Relaxed surfaces of Ba8Al10B12O41 (P-1)

Miller indices refer to the conventional cell with roughly a = 9.4 Å, b = 9.9 Å, c = 11.2 Å, alpha = 76.3°, beta = 73.7°, gamma = 78.0°. A slab's termination, or an adsorbate's site, needn't be the most stable one. Unless it was free, the lattice is the bulk crystal's, which may come from another functional.

A (10-1) slab (20 Al, 24 B, 16 Ba and 82 O atoms), relaxed in r2SCAN with the first 66 atoms held:
142
Lattice="9.8219 0 0 4.5751 15.7153 0 0 0 27.4117" pbc="T T F"
O 2.151 2.427 11.457
Ba 4.543 0.843 11.623
Ba 9.292 0.808 11.641
Al 11.649 11.095 11.691
O 12.942 14.007 11.775
O 4.485 5.969 11.857
O 6.102 12.813 11.867
O 8.123 14.064 11.899
O 9.25 6.055 11.963
O 3.583 8.557 12.035
O 8.537 10.841 11.985
Al 6.771 11.121 11.965
B 4.26 9.743 12.068
O 5.624 9.751 12.115
O 3.544 10.936 12.068
B 6.804 13.977 12.149
O 11.011 12.67 12.189
B 11.688 13.894 12.233
B 6.538 3.308 12.297
B 1.651 3.339 12.36
O 10.653 9.884 12.427
O 10.122 3.354 12.597
B 9.281 9.887 12.635
O 5.201 3.314 12.653
O 6.114 15 12.813
Al 4.161 4.678 12.942
O 11.023 14.946 12.866
O 7.376 4.136 13.025
Al 9.04 4.678 12.987
O 2.475 4.175 13.066
Ba 6.469 7.341 13.226
Ba 11.185 7.456 13.445
O 8.771 8.95 13.494
O 6.809 11.342 13.917
Ba 4.395 12.836 13.967
Ba 9.111 12.951 14.185
O 8.53 0.402 14.346
O 3.629 0.441 14.387
Al 6.54 15.615 14.425
O 4.557 5.346 14.546
Al 11.419 15.614 14.47
O 9.466 5.292 14.599
O 0.884 1.223 14.815
O 5.805 1.263 14.759
B 6.3 10.405 14.776
O 4.928 10.408 14.984
B 9.354 1.238 15.052
B 4.467 1.269 15.114
B 3.892 6.399 15.179
O 4.569 7.623 15.223
B 8.776 6.316 15.262
O 12.036 9.356 15.344
O 9.956 10.541 15.296
B 11.321 10.549 15.343
Al 8.809 9.171 15.447
O 7.043 9.452 15.427
O 11.997 11.735 15.377
O 6.33 14.238 15.448
O 7.458 6.228 15.513
O 9.479 7.479 15.544
O 2.639 6.285 15.637
O 11.096 14.323 15.555
Al 3.931 9.198 15.721
Ba 6.462 3.734 15.789
Ba 1.713 3.769 15.771
O 8.854 2.15 15.955
Ba 2.531 6.013 8.047
O 4.86 5.041 8.169
O 6.729 9.098 8.267
O 11.568 9.085 8.267
O 12.026 14.19 8.72
B 4.5 3.851 8.771
O 8.725 10.413 8.817
O 7.028 14.211 8.794
Ba 6.946 6.23 8.888
O 3.125 3.685 8.977
B 12.298 9.976 9.005
B 7.425 10.061 8.986
O 3.795 10.271 8.962
O 7.679 0.881 9.125
O 8.058 3.795 9.134
O 2.795 0.874 9.22
O 5.386 2.922 9.198
B 9.425 3.958 9.209
O 9.858 5.305 9.167
B 11.562 15.362 9.216
O 10.288 2.938 9.297
Al 5.274 9.381 9.286
Al 10.075 9.398 9.263
B 6.602 15.414 9.272
Ba 4.443 13.285 9.432
Ba 9.23 13.278 9.477
Al 7.004 2.41 9.561
Al 2.099 2.403 9.667
O 4.756 7.759 9.675
O 9.395 7.96 9.881
O 6.548 10.624 9.948
O 10.377 15.407 9.913
O 5.384 15.519 9.892
O 11.403 10.597 9.951
Al 10.099 6.482 10.478
O 2.037 6.727 10.558
Al 3.686 7.186 10.956
O 7.007 2.443 11.358
O 3.999 2.134 16.053
Al 11.894 13.107 16.456
O 13.543 13.565 16.854
Al 5.482 13.81 16.934
O 10.196 4.773 17.52
O 5.203 4.886 17.499
O 4.178 9.696 17.46
O 9.032 9.668 17.464
O 6.185 12.333 17.53
Al 8.906 2.174 17.745
O 10.824 12.533 17.736
Al 4.001 2.167 17.851
Ba 6.35 7.014 17.934
Ba 11.137 7.008 17.98
O 0.717 1.639 18.115
B 8.978 4.879 18.14
Al 5.505 10.894 18.148
Al 10.306 10.912 18.126
B 1.58 0.619 18.203
O 5.619 1.655 18.214
O 8.21 3.703 18.192
B 4.018 4.93 18.196
O 5.722 14.987 18.245
O 2.948 0.782 18.277
O 3.327 3.696 18.287
O 7.88 0.892 18.434
B 8.155 10.232 18.426
B 3.282 10.316 18.407
O 11.785 10.021 18.45
Ba 8.634 14.062 18.524
B 6.505 0.726 18.641
O 8.552 6.082 18.618
O 6.855 9.879 18.595
O 3.554 6.102 18.691
O 4.012 11.207 19.145
O 8.851 11.195 19.144
O 10.72 15.251 19.243
Ba 13.049 14.28 19.365

A (21-1) slab (30 Al, 36 B, 24 Ba and 123 O atoms), relaxed in r2SCAN with the first 90 atoms held:
213
Lattice="16.4931 0 0 4.5597 15.9282 0 0 0 28.4675" pbc="T T F"
O 15.897 11.174 11.935
O 8.169 15.859 11.938
Ba 7.526 1.581 11.954
B 7.838 12.289 12.033
O 8.506 4.762 12.2
O 5.384 8.856 12.201
O 18.01 13.433 12.246
O 5.659 4.301 12.276
Al 17.563 11.671 12.374
O 2.928 5.203 12.466
Al 9.345 14.663 12.558
O 0.471 1.551 12.731
O 13.843 5.645 12.732
O 16.689 6.106 12.655
O 8.898 12.902 12.686
B 19.07 14.046 12.899
Ba 14.823 8.825 12.978
O 18.739 10.476 12.994
O 11.012 15.161 12.997
O 15.651 3.451 13.231
Ba 8.357 8.719 13.19
O 20.207 13.373 13.152
Al 4.328 4.631 13.347
B 9.323 5.068 13.274
O 11.812 8.349 13.27
Al 10.613 2.564 13.369
O 10.462 4.296 13.426
Al 15.41 5.183 13.361
O 18.861 15.343 13.387
B 16.752 2.676 13.496
B 12.031 14.427 13.532
O 11.925 13.045 13.647
Ba 15.965 14.603 13.576
Ba 5.921 14.874 13.555
B 18.547 9.345 13.749
B 11.649 9.653 13.743
O 10.472 10.291 13.702
O 12.207 2.049 13.922
Al 4.846 8.957 13.873
O 13.174 15.047 13.95
O 3.166 8.572 14.05
O 9.272 1.781 14.101
O 9.113 6.124 14.105
O 17.34 8.934 14.247
O 12.809 10.306 14.175
O 16.999 12.038 14.22
O 5.036 10.667 14.293
O 4.014 3.263 14.367
O 14.68 12.401 14.418
O 8.733 14.848 14.362
O 1.079 2.995 14.546
O 4.671 5.925 14.518
Al 13 12.015 14.595
B 6.197 11.319 14.724
B 15.792 11.627 14.719
O 5.921 7.927 14.821
O 7.374 10.681 14.765
Ba 11.925 6.099 14.912
Ba 1.88 6.369 14.891
B 5.815 6.545 14.935
O 2.824 0.748 15.042
B 13.027 2.368 14.971
Al 8.958 0.413 15.12
Al 2.673 2.48 15.099
O 15.477 5.629 15.08
Al 18.929 15.79 15.106
O 14.128 1.593 15.237
O 6.034 12.623 15.198
B 8.522 15.904 15.194
O 14.132 7.6 15.315
Ba 9.488 12.254 15.277
O 6.834 5.812 15.471
O 15.599 10.496 15.473
Ba 19.516 12.147 15.49
B 15.269 6.926 15.569
O 12.814 3.493 15.737
O 20.496 15.327 15.735
O 8.948 8.071 15.781
O 17.65 14.866 15.812
Al 8.501 6.309 15.909
O 14.918 15.769 16.002
Al 16.776 9.301 16.094
O 7.627 0.743 16.191
O 16.329 7.539 16.222
O 4.78 0.283 16.268
O 12.462 12.117 16.266
B 10.007 8.684 16.434
Ba 5.76 3.463 16.513
O 9.677 5.114 16.53
O 18.442 9.798 16.532
O 15.248 12.004 7.684
B 14.764 13.096 8.07
O 14.133 9.311 8.241
O 14.374 14.214 8.497
O 4.087 0.362 8.609
Al 15.355 10.432 8.638
O 6.116 2.645 8.79
O 17.035 10.219 8.924
Al 5.488 1.04 9.262
B 7.155 3.361 9.395
Ba 7.478 14.391 9.475
O 2.829 9.798 9.601
O 8.348 2.839 9.696
B 18.122 10.511 9.707
Ba 17.921 14.116 9.725
O 11.361 15.864 9.716
Al 13.331 9.272 9.769
O 4.107 13.771 9.825
O 6.812 4.656 9.856
Ba 4.2 4.058 10.045
O 16.58 2.575 10.132
B 17.094 3.724 10.166
O 17.709 4.812 10.216
O 14.354 10.905 10.161
B 11.127 14.629 10.248
B 20.666 15.067 10.201
Ba 10.416 4.221 10.289
O 4.771 7.577 10.296
Al 3.209 8.293 10.285
Al 13.841 14.313 10.274
O 19.58 15.89 10.29
O 11.661 9.222 10.401
O 12.21 13.75 10.353
O 18.117 11.56 10.577
O 5.432 15.646 10.55
O 9.912 14.202 10.711
O 18.428 7.374 10.796
O 13.79 8.064 10.928
O 14.95 13.106 10.928
O 11.95 0.102 10.982
O 4.993 1.626 10.95
O 2.664 1.927 10.998
O 14.134 15.865 10.978
Al 1.035 1.334 11.107
O 12.924 4.099 11.101
B 15.06 11.747 11.058
B 10.746 0.663 11.168
B 3.766 1.134 11.316
B 5.627 7.781 11.367
Ba 4.604 11.62 11.435
Ba 10.675 11.59 11.377
Al 6.937 5.225 11.535
O 11.844 6.18 11.494
Al 12.129 7.903 11.548
O 8.059 11.04 11.526
O 6.692 6.961 11.601
O 10.598 1.967 11.674
B 12.926 5.274 11.747
Al 18.074 5.957 11.658
Ba 13.939 1.766 11.788
O 6.712 13.038 11.776
O 11.097 7.83 16.688
O 11.146 14.041 16.699
B 4.917 15.68 16.744
O 2.648 3.03 16.79
Ba 15.89 3.263 16.783
Al 16.247 14.973 16.813
O 9.998 9.958 16.853
Al 6.223 13.044 16.926
Al 10.899 15.752 16.932
O 3.037 7.707 16.979
B 12.191 13.256 17.027
O 5.98 14.809 16.954
B 9.514 3.891 17.125
Ba 13.132 9.287 17.143
B 2.542 4.353 17.281
B 2.596 8.923 17.345
O 7.746 12.438 17.348
O 0.311 0.921 17.41
O 10.618 3.082 17.408
Al 12.242 3.684 17.373
O 17.831 4.95 17.404
O 8.289 3.382 17.464
O 3.721 5.027 17.494
Ba 7.317 9.781 17.521
O 15.866 13.475 17.509
O 4.714 12.353 17.582
O 7.965 6.719 17.755
O 12.432 5.293 17.926
O 16.151 9.41 17.868
O 5.63 7.129 17.991
Al 14.509 12.661 18.02
Al 3.975 6.655 18.103
O 13.042 13.558 18.071
Ba 2.869 0.721 18.217
O 14.776 5.044 18.243
B 6.718 6.314 18.172
O 12.062 0.148 18.265
B 12.66 1.249 18.302
O 13.167 2.399 18.314
B 13.691 5.87 18.299
Ba 9.069 0.985 18.481
O 6.488 0.339 18.613
O 14.686 11.098 18.643
O 4.937 2.145 18.727
O 6.509 5.067 18.73
O 13.749 7.171 18.653
O 2.698 9.274 18.703
B 15.933 10.443 18.734
Ba 16.468 6.843 18.82
Ba 10.313 6.527 19.019
B 6.127 1.641 19.051
Al 4.594 11.467 19.071
Al 7.801 3.969 19.172
O 5.729 10.289 19.33
O 7.162 2.367 19.646
O 3.12 7.056 19.611
O 16.81 10.824 19.687
O 9.269 4.527 19.793
B 2.775 8.321 19.852
O 19.624 11.737 19.931
Al 18.477 10.501 19.987
O 18.728 8.967 20.894
